Relaxed surfaces of Ba7SrTi8O24 (I4mm)

Miller indices refer to the conventional cell with roughly a = 8.0 Å, c = 16.8 Å. A slab's termination, or an adsorbate's site, needn't be the most stable one. Unless it was free, the lattice is the bulk crystal's, which may come from another functional.

A (211) slab (28 Ba, 96 O, 4 Sr and 32 Ti atoms), relaxed in r2SCAN+rVV10 with the first 60 atoms held:
160
Lattice="9.8349 0 0 0.2735 14.9007 0 0 0 29.2375" pbc="T T F"
O 2.458 5.813 12.217
O 7.42 5.804 12.22
O 7.531 13.256 12.227
Ti 4.979 2.139 12.271
Ti 0.206 9.584 12.256
O 2.625 13.264 12.25
O 6.498 3.116 12.659
Ba 1.68 3.182 12.68
O 1.721 10.564 12.653
Ba 6.733 10.631 12.68
O 0.772 0.477 13.107
O 5.645 0.481 13.116
Ti 8.323 4.296 13.112
O 0.886 7.917 13.07
O 5.833 7.941 13.106
Ti 3.532 11.753 13.135
Ba 5.005 5.315 13.546
O 9.834 5.276 13.48
O 5.027 12.744 13.537
Ba 10.048 12.758 13.543
O 4.073 2.585 13.969
O 9.02 2.628 13.96
Ti 1.792 6.414 13.977
O 4.233 10.083 13.974
O 9.132 10.058 13.964
Ti 6.839 13.869 13.993
Sr 3.311 0.021 14.42
O 3.311 7.386 14.379
Ba 8.328 7.447 14.41
O 8.363 14.838 14.386
O 2.484 4.745 14.818
O 7.42 4.77 14.828
O 2.625 12.221 14.822
O 7.531 12.2 14.833
Ti 0.092 1.09 14.853
Ti 5.136 8.548 14.876
O 1.619 2.039 15.238
Ba 6.611 2.138 15.278
O 6.647 9.507 15.295
Ba 1.818 9.581 15.275
Ti 3.393 3.215 15.715
O 0.883 6.887 15.686
O 5.812 6.894 15.709
Ti 8.44 10.67 15.73
O 1.046 14.335 15.679
O 5.919 14.344 15.675
O 4.908 4.195 16.112
Ba 0.085 4.262 16.139
O 9.959 11.647 16.118
Ba 5.141 11.713 16.139
O 4.073 1.548 16.529
O 9.02 1.572 16.565
Ti 6.719 5.384 16.594
O 4.233 9.008 16.566
O 9.106 9.013 16.575
Ti 1.949 12.827 16.571
O 3.46 13.807 16.939
Ba 3.4 6.389 17.002
O 8.214 6.375 16.996
Ba 8.466 13.847 17.005
O 7.308 6.432 7.004
O 2.508 13.932 6.955
O 4.892 0.258 8.033
O 9.972 7.749 7.986
O 0.872 2.459 8.099
Ti 8.589 6.427 8.129
O 5.929 9.877 8.061
Ti 3.76 13.853 8.104
Ba 5.155 7.371 8.197
Ba 0.354 14.858 8.191
O 7.737 1.957 8.641
O 9.114 4.803 8.838
O 3.031 9.351 8.759
O 4.265 12.186 8.753
O 4.251 4.723 8.892
O 9.328 12.175 8.889
Ti 6.466 0.791 8.973
Ba 3.279 2.275 8.995
Ti 1.685 8.22 8.992
Ba 8.339 9.733 8.988
Ti 0.245 3.275 9.505
Ti 5.279 10.689 9.452
O 2.469 6.761 9.634
O 7.605 6.976 9.617
O 7.626 14.27 9.598
O 2.761 14.4 9.592
Ba 6.696 4.209 10.016
Ba 1.911 11.649 10.037
O 1.7 4.151 10.128
O 6.74 11.592 10.073
Ti 3.502 5.246 10.417
Ti 8.567 12.701 10.403
O 0.736 1.496 10.538
O 5.683 1.527 10.468
O 0.866 8.929 10.469
O 5.805 8.944 10.517
O 4.997 6.328 10.901
O 10.057 13.767 10.92
Ba 5.168 13.712 11.041
Sr 0.143 6.238 11.117
Ti 1.651 0.058 11.395
O 4.132 3.626 11.384
O 8.972 3.685 11.394
Ti 6.725 7.517 11.374
O 4.183 11.13 11.415
O 9.188 11.069 11.365
O 3.204 0.983 11.832
Ba 8.248 1.034 11.818
O 8.27 8.44 11.808
Ba 3.477 8.492 11.81
Ti 4.972 0.023 17.358
O 2.532 3.698 17.444
Ti 0.181 7.48 17.369
O 7.353 3.765 17.494
O 7.571 11.114 17.458
O 2.598 11.213 17.474
Sr 6.677 8.634 17.718
Ba 1.616 1.143 17.77
O 6.458 1.031 17.899
O 1.665 8.476 17.901
O 0.853 5.884 18.297
O 5.815 5.967 18.28
O 5.923 13.323 18.267
O 1.043 13.38 18.29
Ti 8.235 2.169 18.398
Ti 3.488 9.603 18.404
O 9.84 3.155 18.707
O 5.094 10.557 18.725
Ba 4.976 3.238 18.846
Ba 0.213 10.683 18.836
O 9.01 7.949 19.135
O 4.005 0.478 19.174
O 8.95 0.597 19.331
Ti 1.737 4.423 19.285
O 4.142 8.037 19.336
Ti 6.801 11.858 19.276
O 3.282 5.47 19.621
O 8.349 12.916 19.614
Ba 8.201 5.244 19.698
Ba 3.424 12.695 19.656
Ti 5.078 6.331 19.917
Ti 0.295 13.767 19.93
O 7.517 2.624 20.029
O 2.703 10.084 20.003
O 2.467 2.727 20.142
O 7.529 10.191 20.139
Ba 6.382 0.057 20.527
Ba 1.588 7.504 20.513
Ti 8.107 8.508 20.625
O 1.419 0.16 20.696
Ti 3.066 1.053 20.657
O 6.479 7.593 20.663
O 5.818 12.255 20.741
O 0.749 4.749 20.757
O 5.705 4.999 20.806
O 0.945 12.457 20.829
Sr 0.066 2.32 20.986
Ba 5.052 9.807 21.238
O 9.313 8.31 21.84
O 4.268 0.876 21.873

A (001) slab (14 Ba, 48 O, 2 Sr and 16 Ti atoms), relaxed in r2SCAN+rVV10 with the first 36 atoms held:
80
Lattice="7.9177 0 0 0 7.9177 0 0 0 31.926" pbc="T T F"
O 1.988 0 13.871
O 5.93 0 13.871
O 0 1.988 13.871
O 3.959 1.997 13.858
O 1.997 3.959 13.858
O 5.921 3.959 13.858
O 0 5.93 13.871
O 3.959 5.921 13.858
Ti 1.992 1.992 13.997
Ti 5.925 1.992 13.997
Ti 1.992 5.925 13.997
Ti 5.925 5.925 13.997
O 2.012 2.012 15.834
O 5.906 2.012 15.834
O 2.012 5.906 15.834
O 5.906 5.906 15.834
Ba 0 0 15.938
Ba 3.959 0 15.94
Ba 0 3.959 15.94
Sr 3.959 3.959 15.986
O 1.988 0 17.883
O 5.93 0 17.883
O 0 1.988 17.883
O 3.959 2.006 17.869
O 2.006 3.959 17.869
O 5.911 3.959 17.869
O 0 5.93 17.883
O 3.959 5.911 17.869
Ti 1.988 1.988 18.015
Ti 5.929 1.988 18.015
Ti 1.988 5.929 18.015
Ti 5.929 5.929 18.015
O 1.983 1.983 19.863
O 5.935 1.983 19.863
O 1.983 5.935 19.863
O 5.935 5.935 19.863
Sr 0 0 8.27
O 1.953 0 9.566
O 5.964 0 9.566
O 0 1.953 9.566
O 0 5.964 9.566
O 3.959 1.985 9.781
O 1.985 3.959 9.781
O 5.933 3.959 9.781
O 3.959 5.933 9.781
Ti 2.037 2.037 9.939
Ti 5.881 2.037 9.939
Ti 2.037 5.881 9.939
Ti 5.881 5.881 9.939
O 1.954 1.954 11.712
O 5.963 1.954 11.712
O 1.954 5.963 11.712
O 5.963 5.963 11.712
Ba 3.959 0 11.882
Ba 0 3.959 11.882
Ba 3.959 3.959 11.93
Ba 0 0 11.954
Ba 0 0 20.113
Ba 3.959 0 20.077
Ba 0 3.959 20.077
Ba 3.959 3.959 20.107
O 2.031 0 22.027
O 5.887 0 22.027
O 0 2.031 22.027
O 3.959 1.974 22.04
O 1.974 3.959 22.04
O 5.944 3.959 22.04
O 0 5.887 22.027
O 3.959 5.944 22.04
Ti 1.942 1.942 22.258
Ti 5.976 1.942 22.258
Ti 1.942 5.976 22.258
Ti 5.976 5.976 22.258
Ba 3.959 0 24.048
O 2.059 2.059 24.027
O 5.859 2.059 24.027
Ba 0 3.959 24.048
Ba 3.959 3.959 23.964
O 2.059 5.859 24.027
O 5.859 5.859 24.027

A (105) slab (28 Ba, 96 O, 4 Sr and 32 Ti atoms), relaxed in r2SCAN+rVV10 with the first 60 atoms held:
160
Lattice="7.9177 0 0 -3.9589 21.3821 0 0 0 27.6654" pbc="T T F"
Ba 0 3.03 11.633
Ba 3.959 3.035 11.646
O 0 18.145 11.923
O 3.959 18.133 11.942
O 1.971 7.446 11.974
O 5.947 7.446 11.974
Ti -1.97 18.183 12.065
Ti 1.97 18.183 12.065
O 1.983 1.153 12.283
O 5.935 1.153 12.283
Sr 0 11.91 12.435
Ba 3.959 11.893 12.393
O 0 5.593 12.718
O 3.959 5.605 12.726
O -1.971 16.293 12.694
O 1.971 16.293 12.694
Ti 1.966 5.649 12.844
Ti 5.951 5.649 12.844
O 1.947 10.051 13.031
O 5.971 10.051 13.031
Ba 3.959 20.752 13.143
Ba 0 20.758 13.157
O 0 14.43 13.44
O 3.959 14.452 13.446
O 1.962 3.776 13.46
O 5.956 3.776 13.46
Ti -1.97 14.502 13.569
Ti 1.97 14.502 13.569
O -1.976 18.877 13.777
O 1.976 18.877 13.777
Ba 0 8.228 13.89
Ba 3.959 8.228 13.888
O 0 1.96 14.202
O 3.959 1.956 14.217
O -1.953 12.623 14.179
O 1.953 12.623 14.179
Ti 1.966 2.008 14.331
Ti 5.951 2.008 14.331
O 1.947 6.326 14.553
O 5.971 6.326 14.553
Ba 0 17.088 14.64
Ba 3.959 17.082 14.627
O 0 10.815 14.917
O 3.959 10.803 14.937
O 1.971 0.116 14.968
O 5.947 0.116 14.968
Ti -1.97 10.854 15.059
Ti 1.97 10.854 15.059
O -1.976 15.205 15.277
O 1.976 15.205 15.277
Sr 0 4.581 15.429
Ba 3.959 4.563 15.387
O 1.971 8.963 15.688
O 5.947 8.963 15.688
O 3.959 19.645 15.712
O 0 19.658 15.72
Ti -1.992 19.701 15.838
Ti 1.992 19.701 15.838
O 1.947 2.721 16.025
O 5.971 2.721 16.025
O 3.959 16.85 7.931
O 0 16.878 7.908
Ba 0 1.347 8.075
Ba 3.959 1.295 8.051
O 1.981 5.714 8.275
O 5.937 5.714 8.275
Ti -1.959 16.526 8.326
Ti 1.959 16.526 8.326
O -1.92 20.964 8.661
O 1.92 20.964 8.661
Ba 0 10.253 8.821
Ba 3.959 10.251 8.832
O 0 3.827 8.881
O 3.959 3.831 8.892
O -1.963 14.871 8.861
O 1.963 14.871 8.861
Ti 1.988 4.2 9.11
Ti 5.93 4.2 9.11
O 1.975 8.736 9.443
O 5.943 8.736 9.443
Ba 3.959 19.3 9.384
O 0 12.967 9.493
O 3.959 12.984 9.52
O 1.982 2.107 9.583
O 5.936 2.107 9.583
Sr 0 19.338 9.572
Ba 0 6.695 9.88
Ba 3.959 6.704 9.904
Ti -1.965 13.046 9.86
Ti 1.965 13.046 9.86
O -1.939 17.396 9.871
O 1.939 17.396 9.871
O -1.97 11.282 10.277
O 1.97 11.282 10.277
O 3.959 0.348 10.495
O 0 0.36 10.466
Ti 1.989 0.43 10.515
Ti 5.929 0.43 10.515
O 1.979 4.822 10.819
O 5.938 4.822 10.819
Ba 0 15.593 10.948
Ba 3.959 15.59 10.944
O 0 9.405 11.214
O 3.959 9.363 11.22
O -1.963 19.87 11.183
O 1.963 19.87 11.183
Ti 1.968 9.18 11.327
Ti 5.95 9.18 11.327
O -1.943 13.73 11.49
O 1.943 13.73 11.49
Ba 0 13.532 16.224
Ba 3.959 13.52 16.21
O -1.995 17.993 16.41
O 1.995 17.993 16.41
O 0 7.086 16.451
O 3.959 7.11 16.46
Ti 1.971 7.202 16.589
Ti 5.947 7.202 16.589
Ba 0 1.026 16.823
Ba 3.959 1.02 16.829
O -1.973 11.57 16.782
O 1.973 11.57 16.782
O 1.951 5.278 17.14
O 5.967 5.278 17.14
O 3.959 16.128 17.105
O 0 16.135 17.176
Ti -1.998 15.977 17.536
Ti 1.998 15.977 17.536
O -2.012 20.424 17.722
O 2.012 20.424 17.722
O 0 3.505 17.897
O 3.959 3.494 17.924
Ba 0 9.733 17.937
Ba 3.959 9.728 17.924
O -1.991 14.236 17.993
O 1.991 14.236 17.993
Ti 1.97 3.643 18.149
Ti 5.948 3.643 18.149
Sr 3.959 18.385 18.242
O 1.975 7.763 18.293
O 5.943 7.763 18.293
Ba 0 18.403 18.502
Ti -1.981 12.267 18.615
Ti 1.981 12.267 18.615
O 0 12.387 18.571
O 3.959 12.376 18.56
O 1.961 1.564 18.729
O 5.957 1.564 18.729
O -2.071 17.031 18.949
O 2.071 17.031 18.949
Ba 3.959 6.045 19.146
Ba 0 6.053 19.149
Ti -1.996 21.331 19.301
Ti 1.996 21.331 19.301
O -1.98 10.725 19.403
O 1.98 10.725 19.403
O 1.974 4.447 19.684
O 5.944 4.447 19.684
O 0 21.031 19.652
O 3.959 20.986 19.663

A (103) slab (21 Ba, 72 O, 3 Sr and 24 Ti atoms), relaxed in r2SCAN+rVV10 with the first 44 atoms held:
120
Lattice="7.9177 0 0 -3.9589 14.3678 0 0 0 29.156" pbc="T T F"
O 1.947 5.122 12.248
O 5.971 5.122 12.248
Ba 3.959 12.332 12.344
Ba 0 12.34 12.356
O -1.953 7.877 12.835
O 1.953 7.877 12.835
O 0 0.697 12.871
O 3.959 0.711 12.876
Ti 1.966 0.778 12.983
Ti 5.951 0.778 12.983
O -1.976 10.632 13.371
O 1.976 10.632 13.371
Ba 0 3.519 13.468
Ba 3.959 3.518 13.467
O 0 6.263 13.934
O 3.959 6.255 13.955
O -1.997 13.443 13.975
O 1.997 13.443 13.975
Ti 1.97 6.33 14.064
Ti 5.947 6.33 14.064
O 1.947 1.796 14.513
O 5.971 1.796 14.513
Ba 0 9.076 14.596
Ba 3.959 9.068 14.584
O 1.971 4.612 15.074
O 5.947 4.612 15.074
O 0 11.82 15.095
O 3.959 11.821 15.08
Ti -1.992 11.895 15.196
Ti 1.992 11.895 15.196
O -1.976 7.365 15.595
O 1.976 7.365 15.595
Ba 3.959 0.246 15.696
Sr 0 0.272 15.734
O 0 2.946 16.192
O 3.959 2.969 16.193
O -1.988 10.177 16.213
O 1.988 10.177 16.213
Ti 1.97 3.043 16.302
Ti 5.947 3.043 16.302
O -2.012 12.945 16.704
O 2.012 12.945 16.704
Ba 0 5.795 16.812
Ba 3.959 5.787 16.8
Ba 3.959 4.258 8.036
O 3.959 7.241 7.984
O 0 7.435 7.984
Ti -1.918 7.156 8.52
Ti 1.918 7.156 8.52
O -1.96 14.232 8.492
O 1.96 14.232 8.492
O 2.102 2.98 9.067
O 5.816 2.98 9.067
Ba 0 10.066 9.147
Ba 3.959 10.044 9.152
O 1.937 5.688 9.392
O 5.981 5.688 9.392
Ba 0 1.352 9.54
O 3.959 12.574 9.517
O 0 12.585 9.568
Ti -1.989 12.977 9.662
Ti 1.989 12.977 9.662
O -1.969 8.341 9.823
O 1.969 8.341 9.823
Ba 3.959 1.181 9.98
O -1.984 10.957 10.534
O 1.984 10.957 10.534
O 3.959 4.107 10.627
Ti 1.935 3.849 10.678
Ti 5.983 3.849 10.678
O 0 3.995 10.674
O -1.983 13.893 11.216
O 1.983 13.893 11.216
Ba 3.959 6.657 11.309
Sr 0 6.569 11.408
O 1.995 2.321 11.745
O 5.923 2.321 11.745
O 0 9.415 11.689
O 3.959 9.441 11.71
Ti -1.969 9.576 11.889
Ti 1.969 9.576 11.889
O 1.972 1.295 17.3
O 5.945 1.295 17.3
Ti -1.972 8.464 17.348
Ti 1.972 8.464 17.348
O 0 8.597 17.307
O 3.959 8.599 17.346
O 1.965 4.062 17.774
O 5.953 4.062 17.774
Ba 0 11.322 17.816
Ba 3.959 11.347 17.83
O 1.979 6.996 18.314
O 5.939 6.996 18.314
O 3.959 14.018 18.341
O 0 13.891 18.441
Ti -2.029 14.25 18.476
Ti 2.029 14.25 18.476
O -1.97 9.623 19.137
O 1.97 9.623 19.137
Ba 3.959 2.663 19.231
O 3.959 5.362 19.378
Ba 0 2.572 19.526
O 0 5.357 19.493
O -1.987 12.277 19.686
O 1.987 12.277 19.686
Ti 1.998 5.271 19.855
Ti 5.919 5.271 19.855
O 2.089 0.676 20.037
O 5.829 0.676 20.037
Sr 3.959 7.757 20.064
Ba 0 7.803 20.392
Ti -2.022 10.755 20.5
Ti 2.022 10.755 20.5
O 2.026 3.71 20.621
O 5.891 3.71 20.621
O 3.959 10.506 20.944
O 2.078 6.638 21.028
O 5.84 6.638 21.028
O 0 10.729 21.029
Ba 0 13.725 21.07

A (103) slab (21 Ba, 72 O, 3 Sr and 24 Ti atoms), relaxed in r2SCAN+rVV10 with the first 44 atoms held:
120
Lattice="7.9177 0 0 -3.9589 14.3678 0 0 0 29.1796" pbc="T T F"
O -1.947 8.341 12.285
O 1.947 8.341 12.285
Ba 0 1.245 12.356
Ba 3.959 1.253 12.368
O -1.971 11.157 12.846
O 1.971 11.157 12.846
O 0 3.998 12.852
O 3.959 3.997 12.867
Ti 1.966 4.072 12.968
Ti 5.951 4.072 12.968
O -1.976 13.91 13.367
O 1.976 13.91 13.367
Sr 0 6.817 13.506
Ba 3.959 6.791 13.468
O 1.971 2.354 13.985
O 5.947 2.354 13.985
O 0 9.491 13.964
O 3.959 9.514 13.965
Ti -1.97 9.588 14.074
Ti 1.97 9.588 14.074
O 1.947 5.122 14.476
O 5.971 5.122 14.476
Ba 0 12.34 14.584
Ba 3.959 12.332 14.572
O 0 0.697 15.099
O 3.959 0.711 15.104
O -1.953 7.877 15.063
O 1.953 7.877 15.063
Ti 1.966 0.778 15.211
Ti 5.951 0.778 15.211
O -1.976 10.632 15.599
O 1.976 10.632 15.599
Ba 0 3.519 15.696
Ba 3.959 3.518 15.695
O 0 6.263 16.162
O 3.959 6.255 16.183
O -1.997 13.443 16.203
O 1.997 13.443 16.203
Ti 1.97 6.33 16.292
Ti 5.947 6.33 16.292
O 1.947 1.796 16.741
O 5.971 1.796 16.741
Ba 0 9.076 16.824
Ba 3.959 9.068 16.812
O 0 10.541 7.896
Ba 0 7.524 8.02
O 3.959 10.723 7.995
O 1.983 3.117 8.489
O 5.935 3.117 8.489
Ti -1.995 10.461 8.464
Ti 1.995 10.461 8.464
O 1.849 6.247 9.068
O 6.068 6.247 9.068
Ba 3.959 13.338 9.131
O -1.96 8.992 9.351
O 1.96 8.992 9.351
Sr 0 13.326 9.375
O 3.959 1.395 9.495
Ba 3.959 4.63 9.539
O 0 1.486 9.568
Ti 2.003 1.858 9.655
Ti 5.914 1.858 9.655
O -1.911 11.663 9.753
O 1.911 11.663 9.753
Ba 0 4.424 9.95
O -1.97 14.221 10.539
O 1.97 14.221 10.539
O 0 7.365 10.63
Ti 1.996 7.104 10.689
Ti 5.922 7.104 10.689
O 3.959 7.234 10.682
O 2 2.785 11.207
O 5.918 2.785 11.207
Ba 0 9.919 11.311
Ba 3.959 9.884 11.288
O 1.928 5.584 11.739
O 5.99 5.584 11.739
O 0 12.728 11.724
O 3.959 12.702 11.692
Ti -1.984 12.861 11.895
Ti 1.984 12.861 11.895
O 1.95 4.572 17.319
O 5.967 4.572 17.319
O 0 11.891 17.341
O 3.959 11.908 17.302
Ti -1.993 11.75 17.357
Ti 1.993 11.75 17.357
Sr 0 0.252 17.737
Ba 3.959 0.246 17.831
O -1.974 7.344 17.768
O 1.974 7.344 17.768
O -2 10.286 18.335
O 2 10.286 18.335
O 0 2.749 18.428
O 3.959 2.903 18.375
Ti 2.006 3.127 18.482
Ti 5.912 3.127 18.482
O -2.053 12.947 19.099
O 2.053 12.947 19.099
Ba 0 5.896 19.207
O 0 8.59 19.418
O 3.959 8.555 19.447
Ba 3.959 5.77 19.481
O 1.923 1.206 19.621
O 5.994 1.206 19.621
Ti -1.983 8.462 19.848
Ti 1.983 8.462 19.848
O 1.853 3.925 20.041
O 6.065 3.925 20.041
Ba 0 11.041 20.3
Ba 3.959 11.037 20.33
Ti -1.973 14.074 20.458
Ti 1.973 14.074 20.458
O 1.95 6.9 20.599
O 5.967 6.9 20.599
O 0 13.888 20.886
O 3.959 14.031 21.04
Ba 0 2.632 21.087
O -1.977 9.779 21.079
O 1.977 9.779 21.079

A (101) slab (14 Ba, 48 O, 2 Sr and 16 Ti atoms), relaxed in r2SCAN+rVV10 with the first 36 atoms held:
80
Lattice="7.9177 0 0 -3.9589 9.0029 0 0 0 30.0215" pbc="T T F"
O 2.006 3.568 12.304
O 5.911 3.568 12.304
O 0 8.106 12.302
O 3.959 8.113 12.316
Ti -1.966 8.228 12.367
Ti 1.966 8.228 12.367
O 2.012 0.884 13.157
O 5.906 0.884 13.157
Ba 0 5.468 13.234
Ba 3.959 5.481 13.241
O 0 2.713 14.08
O 3.959 2.709 14.057
Ti 1.988 2.832 14.138
Ti 5.929 2.832 14.138
O -1.971 7.239 14.101
O 1.971 7.239 14.101
Ba 0 0.093 15.01
Ba 3.959 0.094 15.011
O 1.983 4.489 14.955
O 5.935 4.489 14.955
O 1.988 1.839 15.865
O 5.93 1.839 15.865
O 0 6.35 15.889
O 3.959 6.364 15.886
Ti -1.966 6.476 15.946
Ti 1.966 6.476 15.946
Ba 0 3.715 16.784
Ba 3.959 3.727 16.79
O -1.947 8.117 16.772
O 1.947 8.117 16.772
O 3.959 0.945 17.661
O 0 0.965 17.651
Ti 1.988 1.084 17.709
Ti 5.929 1.084 17.709
O -1.962 5.487 17.651
O 1.962 5.487 17.651
Ba 3.959 3.832 8.024
O 3.959 0.845 8.328
O 0 0.716 8.485
O -2.126 5.381 8.846
O 2.126 5.381 8.846
Ti 1.975 1.009 8.911
Ti 5.943 1.009 8.911
O 2.051 2.616 9.556
O 5.867 2.616 9.556
Ba 0 7.023 9.557
Ba 3.959 7.168 9.731
O -1.915 8.966 10.354
O 1.915 8.966 10.354
O 3.959 4.377 10.557
O 0 4.509 10.551
Ti -1.959 4.63 10.556
Ti 1.959 4.63 10.556
O -1.981 6.312 11.354
O 1.981 6.312 11.354
Ba 0 1.945 11.548
Sr 3.959 2.003 11.666
O 1.995 2.704 18.499
O 5.922 2.704 18.499
Sr 0 7.164 18.628
Ba 3.959 7.238 18.576
O 1.976 0.032 19.365
O 5.942 0.032 19.365
O 0 4.506 19.393
O 3.959 4.581 19.396
Ti -1.936 4.602 19.634
Ti 1.936 4.602 19.634
O -2.004 6.312 20.361
O 2.004 6.312 20.361
Ba 3.959 1.893 20.558
Ba 0 2.03 20.905
O 0 8.044 21.034
Ti -1.934 8.262 21.044
Ti 1.934 8.262 21.044
O 2.109 3.711 21.174
O 5.809 3.711 21.174
O 3.959 7.928 21.257
Ba 3.959 5.41 22.031
O 1.992 0.657 22.063
O 5.926 0.657 22.063

A (105) slab (28 Ba, 96 O, 4 Sr and 32 Ti atoms), relaxed in r2SCAN+rVV10 with the first 60 atoms held:
160
Lattice="7.9177 0 0 -3.9589 21.3821 0 0 0 27.6665" pbc="T T F"
Ba 0 6.7 11.645
Ba 3.959 6.706 11.658
O 0 0.4 11.947
O 3.959 0.378 11.941
O -1.962 11.106 11.961
O 1.962 11.106 11.961
Ti 1.988 0.45 12.07
Ti 5.929 0.45 12.07
O 1.983 4.825 12.278
O 5.935 4.825 12.278
Ba 0 15.558 12.391
Ba 3.959 15.557 12.39
O 0 9.289 12.703
O 3.959 9.286 12.718
O -1.953 19.952 12.68
O 1.953 19.952 12.68
Ti 1.966 9.338 12.833
Ti 5.951 9.338 12.833
Ba 0 3.03 13.129
Ba 3.959 3.035 13.142
O -1.947 13.655 13.054
O 1.947 13.655 13.054
O 0 18.145 13.418
O 3.959 18.133 13.438
O 1.971 7.446 13.469
O 5.947 7.446 13.469
Ti -1.97 18.183 13.56
Ti 1.97 18.183 13.56
O 1.983 1.153 13.778
O 5.935 1.153 13.778
Sr 0 11.91 13.93
Ba 3.959 11.893 13.888
O 0 5.593 14.213
O 3.959 5.605 14.221
O -1.971 16.293 14.19
O 1.971 16.293 14.19
Ti 1.966 5.649 14.34
Ti 5.951 5.649 14.34
O 1.947 10.051 14.526
O 5.971 10.051 14.526
Ba 3.959 20.752 14.639
Ba 0 20.758 14.652
O 0 14.43 14.936
O 3.959 14.452 14.941
O 1.962 3.776 14.955
O 5.956 3.776 14.955
Ti -1.97 14.502 15.064
Ti 1.97 14.502 15.064
O -1.976 18.877 15.272
O 1.976 18.877 15.272
Ba 0 8.228 15.385
Ba 3.959 8.228 15.384
O 0 1.96 15.697
O 3.959 1.956 15.712
O -1.953 12.623 15.674
O 1.953 12.623 15.674
Ti 1.966 2.008 15.827
Ti 5.951 2.008 15.827
O 1.947 6.326 16.048
O 5.971 6.326 16.048
O 0 20.485 7.87
O 3.959 20.485 7.947
Ba 0 5.018 8.053
Sr 3.959 5.052 8.31
O 1.989 9.383 8.274
O 5.928 9.383 8.274
Ti -1.949 20.126 8.322
Ti 1.949 20.126 8.322
O 2.012 3.329 8.631
O 5.905 3.329 8.631
Ba 0 13.918 8.823
Ba 3.959 13.937 8.842
O -1.959 18.46 8.782
O 1.959 18.46 8.782
O 0 7.506 8.888
O 3.959 7.469 8.864
Ti 1.983 7.869 9.109
Ti 5.934 7.869 9.109
Ba 0 1.565 9.391
Ba 3.959 1.587 9.368
O -1.98 12.407 9.439
O 1.98 12.407 9.439
O 0 16.628 9.483
O 1.983 5.792 9.606
O 5.935 5.792 9.606
O 3.959 16.659 9.551
Ba 0 10.366 9.878
Ba 3.959 10.377 9.886
Ti -1.953 16.732 9.851
Ti 1.953 16.732 9.851
O -1.923 20.944 9.898
O 1.923 20.944 9.898
O -1.972 14.96 10.29
O 1.972 14.96 10.29
O 0 4.025 10.474
O 3.959 4.038 10.505
Ti 1.975 4.104 10.514
Ti 5.942 4.104 10.514
O 1.987 8.492 10.817
O 5.931 8.492 10.817
Ba 3.959 19.247 10.929
Sr 0 19.29 11.093
O 1.981 2.136 11.161
O 5.937 2.136 11.161
O 0 13.01 11.218
O 3.959 13.023 11.225
Ti -1.966 12.829 11.33
Ti 1.966 12.829 11.33
O -1.915 17.476 11.457
O 1.915 17.476 11.457
Ba 0 17.171 16.206
Ba 3.959 17.168 16.199
O 1.974 0.297 16.427
O 5.943 0.297 16.427
O 0 10.8 16.433
O 3.959 10.794 16.451
Ti -1.972 10.884 16.581
Ti 1.972 10.884 16.581
Ba 3.959 4.688 16.834
Sr 0 4.785 16.795
O -1.974 15.214 16.786
O 1.974 15.214 16.786
O 0 19.77 17.128
O 3.959 19.768 17.128
O 1.978 8.955 17.154
O 5.94 8.955 17.154
Ti -1.979 19.607 17.518
Ti 1.979 19.607 17.518
O 1.93 2.778 17.69
O 5.988 2.778 17.69
O 0 7.15 17.911
O 3.959 7.158 17.937
Ba 0 13.391 17.933
Ba 3.959 13.39 17.938
O -1.98 17.867 17.961
O 1.98 17.867 17.961
Ti 1.97 7.314 18.162
Ti 5.947 7.314 18.162
O -1.974 11.439 18.287
O 1.974 11.439 18.287
Ba 3.959 0.694 18.444
Ba 0 0.684 18.455
Ti -1.979 15.918 18.615
Ti 1.979 15.918 18.615
O 0 16.038 18.569
O 3.959 16.036 18.563
O 1.91 5.271 18.682
O 6.008 5.271 18.682
O -1.974 20.601 18.973
O 1.974 20.601 18.973
Ba 0 9.729 19.15
Ba 3.959 9.717 19.136
Ti 1.948 3.669 19.27
Ti 5.97 3.669 19.27
O -1.981 14.38 19.41
O 1.981 14.38 19.41
O 3.959 3.376 19.609
O 0 3.338 19.681
O 1.969 8.12 19.696
O 5.949 8.12 19.696
